Relaxed surfaces of BiLiGeS4 (P4/nnc)

Miller indices refer to the conventional cell with roughly a = 7.1 Å, c = 12.7 Å. A slab's termination, or an adsorbate's site, needn't be the most stable one. Unless it was free, the lattice is the bulk crystal's, which may come from another functional.

A (100) slab (8 Bi, 8 Ge, 8 Li and 32 S atoms), relaxed in r2SCAN+rVV10:
56
Lattice="7.0547 0 0 0 12.6636 0 0 0 27.5411" pbc="T T F"
S 3.123 1.215 7.076
S 0.404 5.117 7.076
S 3.358 7.496 7.065
S 0.17 11.499 7.065
Li 1.764 9.498 7.77
Li 1.764 3.166 8.147
Ge 1.863 6.355 8.157
Ge 1.664 12.64 8.157
Bi 5.499 6.344 8.676
Bi 5.083 12.652 8.676
S 0.628 7.863 9.314
S 2.899 11.132 9.314
S 0.622 1.455 9.559
S 2.905 4.877 9.559
S 4.197 7.744 10.836
S 6.385 11.252 10.836
S 3.984 1.353 10.855
S 6.598 4.979 10.855
Bi 1.526 0.153 11.813
Bi 2.001 6.179 11.813
Li 5.291 3.166 11.889
Ge 5.407 6.381 12.146
Ge 5.175 12.614 12.146
Li 5.291 9.498 12.179
S 6.535 1.439 13.123
S 4.047 4.892 13.123
S 6.464 7.812 13.423
S 4.118 11.184 13.423
S 2.936 1.48 14.118
S 0.591 4.852 14.118
S 3.008 7.771 14.418
S 0.52 11.224 14.418
Ge 1.88 0.05 15.395
Li 1.764 3.166 15.362
Ge 1.648 6.282 15.395
Bi 5.054 6.485 15.728
Li 1.764 9.498 15.652
Bi 5.528 12.51 15.728
S 0.67 1.412 16.705
S 2.858 4.92 16.705
S 0.457 7.685 16.686
S 3.071 11.311 16.686
S 4.149 7.787 17.982
S 6.433 11.208 17.982
S 4.155 1.531 18.227
S 6.427 4.801 18.227
Bi 1.971 0.012 18.865
Bi 1.556 6.32 18.865
Ge 5.39 0.024 19.385
Ge 5.192 6.308 19.385
Li 5.291 9.498 19.394
Li 5.291 3.166 19.771
S 6.885 1.165 20.476
S 3.697 5.167 20.476
S 6.65 7.547 20.466
S 3.932 11.448 20.466

A (110) slab (12 Bi, 12 Ge, 12 Li and 48 S atoms), relaxed in r2SCAN+rVV10 with the first 32 atoms held:
84
Lattice="9.9768 0 0 0 12.6636 0 0 0 29.4252" pbc="T T F"
Bi 4.988 0.122 12.218
Bi 4.988 6.21 12.218
Bi 0 6.454 12.218
Bi 0 12.541 12.218
S 7.425 1.432 13.003
S 2.551 4.9 13.003
S 7.54 7.764 13.003
S 2.437 11.232 13.003
Ge 2.494 0 14.713
Ge 7.483 0 14.713
S 4.204 1.432 14.655
Li 2.494 3.166 14.713
Li 7.483 3.166 14.713
S 5.773 4.9 14.655
Ge 2.494 6.332 14.713
Ge 7.483 6.332 14.713
S 0.784 7.764 14.655
Li 2.494 9.498 14.713
Li 7.483 9.498 14.713
S 9.193 11.232 14.655
S 0.784 1.432 14.77
S 9.193 4.9 14.77
S 4.204 7.764 14.77
S 5.773 11.232 14.77
S 7.54 1.432 16.423
S 2.437 4.9 16.423
S 7.425 7.764 16.423
S 2.551 11.232 16.423
Bi 0 0.122 17.207
Bi 0 6.21 17.207
Bi 4.988 6.454 17.207
Bi 4.988 12.541 17.207
Bi 9.953 6.356 7.706
Bi 0.024 12.64 7.706
S 2.597 1.038 7.767
S 7.38 5.294 7.767
S 2.567 7.383 7.769
S 7.409 11.613 7.769
Li 2.739 2.928 9.419
Li 7.237 3.403 9.419
Li 2.793 9.273 9.426
Li 7.184 9.722 9.426
S 9.099 1.521 9.548
S 0.878 4.81 9.548
Ge 7.285 0.11 9.623
Ge 2.692 6.222 9.623
Ge 7.195 6.452 9.62
S 9.046 7.842 9.617
S 0.931 11.153 9.617
Ge 2.782 12.543 9.62
S 5.686 1.569 9.943
S 4.291 4.762 9.943
S 5.62 7.912 9.948
S 4.357 11.083 9.948
S 2.514 1.365 11.278
S 7.463 4.967 11.278
S 2.389 7.714 11.27
S 7.588 11.281 11.27
S 2.514 7.696 18.147
S 7.463 11.299 18.147
S 2.389 1.382 18.155
S 7.588 4.949 18.155
S 5.62 1.58 19.477
S 4.357 4.751 19.477
S 5.686 7.901 19.482
S 4.291 11.094 19.482
Ge 7.195 0.12 19.805
S 9.046 1.51 19.808
S 0.931 4.821 19.808
Ge 2.782 6.211 19.805
Ge 7.285 6.441 19.803
Ge 2.692 12.554 19.803
S 9.099 7.853 19.877
S 0.878 11.142 19.877
Li 2.793 2.941 20
Li 7.184 3.391 20
Li 2.739 9.26 20.006
Li 7.237 9.735 20.006
Bi 9.953 0.024 21.719
S 2.567 1.051 21.656
S 7.409 5.281 21.656
Bi 0.024 6.308 21.719
S 2.597 7.37 21.658
S 7.38 11.625 21.658
